Relaxed structures: Pm-3m ScPt3(100) on Fm-3m RbBr(100)

8 cells of ScPt3(100) on 5 of RbBr(100), with [01-1] along [01-3]; the film is strained by −3.5% and −3.5% in the plane and +3.8% along its normal. The learned potential PET-MAD placed the film on the substrate, for up to three pairs of terminations. DFT then relaxed up to 6 Å on each side of the interface, with the rest of the substrate held and the rest of the film rigid, and the same atoms of each slab alone.

The interface (30 Br, 72 Pt, 30 Rb and 24 Sc atoms), relaxed in r2SCAN+rVV10:
156
Lattice="4.8483 9.6966 0 -9.6966 4.8483 0 0 0 44.8" pbc="T T F"
Rb -2.424 2.425 7.181
Br -4.849 4.847 7.181
Br -0.001 4.847 7.181
Rb -7.272 7.273 7.181
Rb -2.424 7.273 7.181
Rb 2.424 7.273 7.181
Br -4.85 9.696 7.181
Br -0.001 9.696 7.181
Br 4.847 9.696 7.181
Rb -2.424 12.121 7.181
Br -2.429 2.424 10.604
Rb -9.685 4.857 10.596
Rb -4.837 4.857 10.596
Rb 0.011 4.857 10.596
Br -7.277 7.273 10.604
Br -2.429 7.273 10.604
Br 2.419 7.273 10.604
Rb -4.837 9.705 10.596
Rb 0.011 9.705 10.596
Br -2.429 12.121 10.604
Br 0 0 14.035
Rb -2.424 2.424 14.035
Br -4.848 4.848 14.035
Br 0 4.848 14.035
Rb -7.272 7.272 14.035
Rb -2.424 7.272 14.035
Rb 2.424 7.272 14.035
Br -4.848 9.697 14.035
Br 0 9.697 14.035
Rb -2.424 12.121 14.035
Rb 0 0 17.464
Br -2.424 2.424 17.464
Rb -4.848 4.848 17.464
Rb 0 4.848 17.464
Br -7.272 7.272 17.464
Br -2.424 7.272 17.464
Br 2.424 7.272 17.464
Rb -4.848 9.697 17.464
Rb 0 9.697 17.464
Br -2.424 12.121 17.464
Br -4.839 4.833 20.845
Br -4.86 9.681 20.847
Br -0.001 9.671 20.846
Br 4.847 9.692 20.846
Rb -2.425 12.106 20.845
Rb -2.429 2.401 20.913
Br 0 4.832 20.936
Rb -7.266 7.253 20.914
Rb -2.432 7.26 20.914
Rb 2.426 7.264 20.915
Rb -4.857 4.742 24.207
Rb -9.619 4.818 24.208
Rb -4.84 9.75 24.211
Rb -0.082 9.682 24.21
Br -2.428 12.098 24.235
Br -2.465 2.318 24.414
Rb 0.002 4.817 24.358
Br -7.191 7.204 24.415
Br -2.505 7.282 24.416
Br 2.462 7.329 24.418
Pt -3.056 1.761 27.206
Pt -6.674 6.587 27.205
Pt -3.033 7.84 27.203
Pt 3.045 7.817 27.202
Pt -0.614 0.561 27.325
Pt -5.474 2.983 27.277
Pt 0.595 2.97 27.301
Pt -7.897 4.168 27.277
Pt -1.825 4.188 27.3
Pt -4.233 5.397 27.325
Pt 1.814 5.39 27.303
Pt -0.606 6.609 27.303
Pt -5.474 9.029 27.324
Pt 0.602 9.017 27.324
Pt -1.812 10.257 27.279
Pt -4.233 11.443 27.28
Pt -1.232 2.367 29.294
Sc -3.652 3.573 29.256
Pt -6.081 4.814 29.276
Sc -0.006 4.789 29.273
Sc -8.487 5.99 29.256
Pt -2.428 6.015 29.294
Sc -4.854 7.213 29.253
Pt 1.222 7.212 29.294
Pt -7.28 8.41 29.294
Sc -1.221 8.435 29.257
Pt -3.628 9.611 29.277
Sc 2.418 9.637 29.253
Sc -6.056 10.852 29.257
Pt 0.02 10.864 29.277
Sc -2.43 12.062 29.257
Pt -4.88 13.258 29.277
Pt -0.61 0.546 31.342
Pt -3.035 1.758 31.349
Pt -5.463 2.974 31.336
Pt 0.599 2.969 31.35
Pt -7.887 4.18 31.336
Pt -1.826 4.185 31.35
Pt -4.25 5.393 31.341
Pt 1.814 5.394 31.35
Pt -6.672 6.608 31.35
Pt -0.61 6.609 31.349
Pt -3.037 7.819 31.35
Pt -5.459 9.033 31.341
Pt 0.598 9.033 31.342
Pt -1.821 10.246 31.336
Pt -4.246 11.453 31.336
Pt 3.024 7.82 31.35
Pt -1.219 2.366 33.398
Sc -3.641 3.576 33.415
Pt -6.067 4.79 33.398
Sc -0.005 4.788 33.415
Sc -8.49 6 33.415
Pt -2.431 6.002 33.398
Sc -4.853 7.212 33.415
Pt 1.205 7.214 33.398
Pt -7.279 8.426 33.398
Sc -1.217 8.424 33.415
Pt -3.643 9.638 33.398
Sc 2.419 9.636 33.415
Sc -6.066 10.848 33.415
Pt -0.007 10.851 33.398
Sc -2.429 12.061 33.415
Pt -4.855 13.275 33.398
Pt -0.612 0.548 35.467
Pt -3.035 1.759 35.468
Pt -5.461 2.972 35.467
Pt 0.601 2.971 35.468
Pt -7.884 4.183 35.468
Pt -1.824 4.184 35.467
Pt -4.247 5.395 35.468
Pt 1.812 5.396 35.467
Pt -6.673 6.608 35.467
Pt -0.611 6.607 35.468
Pt -3.037 7.82 35.467
Pt 3.025 7.819 35.468
Pt -5.46 9.031 35.468
Pt 0.6 9.032 35.467
Pt -1.823 10.244 35.468
Pt -4.249 11.456 35.467
Pt -1.219 2.365 37.489
Pt -6.067 4.79 37.489
Pt -2.431 6.002 37.489
Pt 1.205 7.214 37.489
Pt -7.279 8.426 37.489
Pt -3.643 9.638 37.489
Pt -0.007 10.85 37.489
Pt -4.855 13.274 37.489
Sc -3.643 3.577 37.679
Sc -0.006 4.789 37.679
Sc -8.491 6.001 37.679
Sc -4.855 7.213 37.679
Sc -1.219 8.425 37.679
Sc 2.418 9.637 37.679
Sc -6.067 10.849 37.679
Sc -2.43 12.061 37.679

The strained slab of Pm-3m ScPt3(100) alone (72 Pt and 24 Sc atoms), relaxed in r2SCAN+rVV10:
96
Lattice="4.8483 9.6966 0 -9.6966 4.8483 0 0 0 24" pbc="T T F"
Pt -0.611 0.548 6.776
Pt -3.036 1.76 6.776
Pt -5.46 2.972 6.776
Pt 0.601 2.972 6.776
Pt -7.884 4.184 6.776
Pt -1.823 4.184 6.776
Pt -4.248 5.396 6.776
Pt 1.813 5.396 6.776
Pt -6.672 6.608 6.776
Pt -0.611 6.608 6.776
Pt -3.035 7.821 6.776
Pt 3.025 7.821 6.776
Pt -5.46 9.033 6.776
Pt 0.601 9.033 6.776
Pt -1.824 10.245 6.776
Pt -4.248 11.457 6.776
Sc -3.642 3.578 8.746
Sc -0.006 4.79 8.746
Sc -8.49 6.003 8.746
Sc -4.854 7.215 8.746
Sc -1.218 8.427 8.746
Sc 2.419 9.639 8.746
Sc -6.066 10.851 8.746
Sc -2.43 12.063 8.746
Pt -1.218 2.366 8.774
Pt -6.066 4.79 8.774
Pt -2.43 6.003 8.774
Pt 1.207 7.215 8.774
Pt -7.278 8.427 8.774
Pt -3.642 9.639 8.774
Pt -0.005 10.851 8.774
Pt -4.854 13.275 8.774
Pt -0.612 0.549 10.835
Pt -3.036 1.76 10.834
Pt -5.46 2.973 10.835
Pt 0.601 2.973 10.834
Pt -7.884 4.185 10.834
Pt -1.824 4.185 10.835
Pt -4.248 5.397 10.834
Pt 1.813 5.397 10.835
Pt -6.672 6.609 10.835
Pt -0.612 6.609 10.834
Pt -3.036 7.821 10.835
Pt 3.025 7.821 10.834
Pt -5.46 9.033 10.834
Pt 0.6 9.033 10.835
Pt -1.824 10.245 10.834
Pt -4.248 11.457 10.835
Pt -1.218 2.368 12.891
Sc -3.641 3.578 12.907
Pt -6.067 4.792 12.891
Sc -0.005 4.79 12.907
Sc -8.489 6.002 12.907
Pt -2.43 6.004 12.891
Sc -4.853 7.214 12.907
Pt 1.206 7.216 12.891
Pt -7.279 8.428 12.891
Sc -1.217 8.426 12.907
Pt -3.642 9.64 12.891
Sc 2.42 9.638 12.907
Sc -6.065 10.85 12.907
Pt -0.006 10.852 12.891
Sc -2.429 12.062 12.907
Pt -4.854 13.277 12.891
Pt -0.612 0.55 14.96
Pt -3.035 1.761 14.96
Pt -5.46 2.974 14.96
Pt 0.601 2.973 14.96
Pt -7.883 4.185 14.96
Pt -1.824 4.186 14.96
Pt -4.247 5.397 14.96
Pt 1.812 5.398 14.96
Pt -6.672 6.61 14.96
Pt -0.611 6.609 14.96
Pt -3.036 7.822 14.96
Pt 3.026 7.821 14.96
Pt -5.459 9.033 14.96
Pt 0.6 9.034 14.96
Pt -1.823 10.245 14.96
Pt -4.248 11.458 14.96
Pt -1.218 2.367 16.981
Pt -6.067 4.791 16.981
Pt -2.431 6.003 16.981
Pt 1.206 7.216 16.981
Pt -7.279 8.428 16.981
Pt -3.642 9.64 16.981
Pt -0.006 10.852 16.981
Pt -4.855 13.276 16.981
Sc -3.642 3.579 17.171
Sc -0.006 4.791 17.171
Sc -8.49 6.003 17.171
Sc -4.854 7.215 17.171
Sc -1.218 8.427 17.171
Sc 2.418 9.639 17.171
Sc -6.066 10.851 17.171
Sc -2.43 12.063 17.171

The interface (30 Br, 72 Pt, 30 Rb and 24 Sc atoms), relaxed in r2SCAN+rVV10:
156
Lattice="4.8483 9.6966 0 -9.6966 4.8483 0 0 0 44.8" pbc="T T F"
Rb -2.424 2.425 7.115
Br -4.849 4.847 7.114
Br -0.001 4.847 7.114
Rb -7.272 7.273 7.115
Rb -2.424 7.273 7.115
Rb 2.424 7.273 7.115
Br -4.85 9.696 7.114
Br -0.001 9.696 7.114
Br 4.847 9.696 7.114
Rb -2.424 12.121 7.115
Br -2.429 2.424 10.537
Rb -9.685 4.857 10.529
Rb -4.837 4.857 10.529
Rb 0.011 4.857 10.529
Br -7.277 7.273 10.537
Br -2.429 7.273 10.537
Br 2.419 7.273 10.537
Rb -4.837 9.705 10.529
Rb 0.011 9.705 10.529
Br -2.429 12.121 10.537
Br 0 0 13.969
Rb -2.424 2.424 13.969
Br -4.848 4.848 13.969
Br 0 4.848 13.969
Rb -7.272 7.272 13.969
Rb -2.424 7.272 13.969
Rb 2.424 7.272 13.969
Br -4.848 9.697 13.969
Br 0 9.697 13.969
Rb -2.424 12.121 13.969
Rb 0 0 17.397
Br -2.424 2.424 17.397
Rb -4.848 4.848 17.397
Rb 0 4.848 17.397
Br -7.272 7.272 17.397
Br -2.424 7.272 17.397
Br 2.424 7.272 17.397
Rb -4.848 9.697 17.397
Rb 0 9.697 17.397
Br -2.424 12.121 17.397
Rb -2.375 2.412 20.806
Br -4.817 4.807 20.783
Br 0.038 4.849 20.779
Rb -7.254 7.225 20.79
Rb -2.41 7.255 20.823
Rb 2.433 7.284 20.828
Br -4.855 9.671 20.782
Br 0.005 9.7 20.778
Rb -2.434 12.099 20.813
Br -4.835 14.521 20.787
Rb -0.043 9.795 24.145
Rb -4.753 4.718 24.16
Rb 0.146 4.878 24.153
Br -7.174 7.106 24.205
Rb -4.934 9.585 24.152
Rb -4.815 14.523 24.16
Br -2.246 2.476 24.254
Br -2.376 7.235 24.306
Br 2.352 7.415 24.324
Br -2.554 12.001 24.273
Sc -2.351 7.209 27.139
Sc 1.324 8.258 27.412
Sc -3.418 10.859 27.449
Pt 1.183 2.374 27.546
Sc -1.274 3.522 27.454
Pt -7.163 3.661 27.544
Sc -6.012 6.113 27.488
Pt -5.88 11.998 27.548
Pt -3.631 4.821 27.556
Pt 0.022 5.904 27.557
Pt -4.735 8.488 27.554
Sc -7.207 9.613 27.561
Pt -1.047 9.577 27.555
Pt 2.46 10.723 27.55
Sc 0.078 12.048 27.561
Sc -4.778 14.463 27.656
Pt -0.569 1.743 29.596
Pt -2.978 2.948 29.574
Pt -5.387 4.193 29.602
Pt 0.65 4.155 29.602
Pt -7.802 5.409 29.599
Pt -1.782 5.377 29.568
Pt -4.167 6.63 29.566
Pt 1.895 6.566 29.567
Pt -6.601 7.824 29.578
Pt -0.529 7.764 29.561
Pt -2.916 9.015 29.558
Pt 3.097 8.974 29.593
Pt -5.354 10.23 29.605
Pt 0.688 10.197 29.606
Pt -1.721 11.443 29.572
Pt -4.134 12.642 29.595
Sc -1.159 3.565 31.647
Sc -5.981 6.003 31.647
Pt 0.064 5.974 31.65
Sc -2.349 7.196 31.633
Sc 1.279 8.386 31.646
Sc -7.2 9.62 31.646
Pt -1.13 9.61 31.649
Sc -3.543 10.825 31.646
Sc 0.074 12.042 31.646
Sc -4.776 14.465 31.646
Pt -3.572 4.782 31.651
Pt -8.422 7.196 31.657
Pt -4.764 8.416 31.651
Pt 2.496 10.821 31.656
Pt -5.979 12.04 31.655
Pt -2.348 13.264 31.656
Pt -0.532 1.74 33.714
Pt -2.958 2.953 33.712
Pt -5.381 4.164 33.714
Pt 0.678 4.165 33.712
Pt -7.806 5.377 33.712
Pt -1.744 5.377 33.714
Pt -4.17 6.589 33.712
Pt 1.892 6.589 33.714
Pt -6.593 7.801 33.714
Pt -0.534 7.801 33.712
Pt -2.957 9.013 33.714
Pt 3.103 9.013 33.712
Pt -5.382 10.225 33.712
Pt 0.68 10.225 33.714
Pt -1.746 11.437 33.712
Pt -4.169 12.649 33.714
Pt -3.565 4.771 35.742
Pt 0.071 5.983 35.742
Pt -8.413 7.195 35.742
Pt -4.777 8.407 35.742
Pt -1.141 9.619 35.742
Pt 2.496 10.831 35.742
Pt -5.989 12.043 35.742
Pt -2.353 13.256 35.742
Sc -1.141 3.557 35.805
Sc -5.989 5.982 35.805
Sc -2.353 7.194 35.805
Sc 1.284 8.406 35.805
Sc -7.201 9.618 35.805
Sc -3.565 10.83 35.805
Sc 0.071 12.042 35.805
Sc -4.777 14.466 35.805
Pt -0.533 1.74 37.749
Pt -2.959 2.951 37.748
Pt -5.382 4.164 37.749
Pt 0.677 4.163 37.748
Pt -7.807 5.375 37.748
Pt -1.745 5.376 37.749
Pt -4.171 6.588 37.748
Pt 1.891 6.588 37.749
Pt -6.594 7.8 37.749
Pt -0.535 7.8 37.748
Pt -2.957 9.012 37.749
Pt 3.101 9.012 37.748
Pt -5.383 10.224 37.748
Pt 0.679 10.224 37.749
Pt -1.747 11.436 37.748
Pt -4.169 12.648 37.749

The strained slab of Pm-3m ScPt3(100) alone (72 Pt and 24 Sc atoms), relaxed in r2SCAN+rVV10:
96
Lattice="4.8483 9.6966 0 -9.6966 4.8483 0 0 0 24" pbc="T T F"
Sc -1.138 3.561 6.897
Sc -5.987 5.985 6.897
Sc -2.35 7.197 6.897
Sc 1.286 8.409 6.897
Sc -7.199 9.621 6.897
Sc -3.563 10.833 6.897
Sc 0.074 12.045 6.897
Sc -4.775 14.469 6.897
Pt -3.563 4.773 6.988
Pt 0.074 5.985 6.988
Pt -8.411 7.197 6.988
Pt -4.775 8.409 6.988
Pt -1.139 9.621 6.988
Pt 2.498 10.833 6.988
Pt -5.987 12.045 6.988
Pt -2.351 13.257 6.988
Pt -0.532 1.743 9.012
Pt -2.957 2.955 9.012
Pt -5.381 4.167 9.012
Pt 0.68 4.167 9.012
Pt -7.805 5.379 9.012
Pt -1.744 5.379 9.012
Pt -4.169 6.591 9.012
Pt 1.892 6.591 9.012
Pt -6.593 7.803 9.012
Pt -0.532 7.803 9.012
Pt -2.957 9.015 9.012
Pt 3.104 9.015 9.012
Pt -5.381 10.227 9.012
Pt 0.68 10.227 9.012
Pt -1.744 11.439 9.012
Pt -4.169 12.651 9.012
Sc -1.139 3.561 11.064
Pt -3.563 4.773 11.075
Sc -5.987 5.985 11.064
Pt 0.074 5.985 11.075
Pt -8.411 7.197 11.075
Sc -2.351 7.197 11.064
Pt -4.775 8.409 11.075
Sc 1.286 8.409 11.064
Sc -7.199 9.621 11.064
Pt -1.138 9.621 11.075
Sc -3.563 10.833 11.064
Pt 2.498 10.833 11.075
Pt -5.987 12.045 11.075
Sc 0.073 12.045 11.064
Pt -2.351 13.257 11.075
Sc -4.775 14.469 11.064
Pt -0.532 1.742 13.136
Pt -2.957 2.955 13.134
Pt -5.38 4.167 13.136
Pt 0.679 4.167 13.134
Pt -7.806 5.379 13.134
Pt -1.744 5.379 13.136
Pt -4.169 6.591 13.134
Pt 1.892 6.591 13.136
Pt -6.592 7.803 13.136
Pt -0.533 7.803 13.134
Pt -2.956 9.015 13.136
Pt 3.103 9.015 13.134
Pt -5.381 10.227 13.134
Pt 0.68 10.227 13.136
Pt -1.745 11.439 13.134
Pt -4.168 12.651 13.136
Sc -1.14 3.56 15.226
Pt -3.564 4.773 15.164
Sc -5.988 5.984 15.226
Pt 0.072 5.985 15.164
Pt -8.413 7.197 15.164
Sc -2.352 7.196 15.226
Pt -4.776 8.409 15.164
Sc 1.284 8.408 15.226
Sc -7.2 9.62 15.226
Pt -1.14 9.621 15.164
Sc -3.564 10.832 15.226
Pt 2.496 10.834 15.164
Pt -5.988 12.046 15.164
Sc 0.072 12.044 15.226
Pt -2.352 13.258 15.164
Sc -4.776 14.468 15.226
Pt -0.533 1.742 17.17
Pt -2.959 2.953 17.169
Pt -5.381 4.166 17.17
Pt 0.678 4.165 17.169
Pt -7.807 5.378 17.169
Pt -1.745 5.378 17.17
Pt -4.171 6.59 17.169
Pt 1.891 6.59 17.17
Pt -6.593 7.802 17.17
Pt -0.534 7.802 17.169
Pt -2.957 9.014 17.17
Pt 3.102 9.014 17.169
Pt -5.383 10.226 17.169
Pt 0.679 10.226 17.17
Pt -1.746 11.438 17.169
Pt -4.169 12.65 17.17
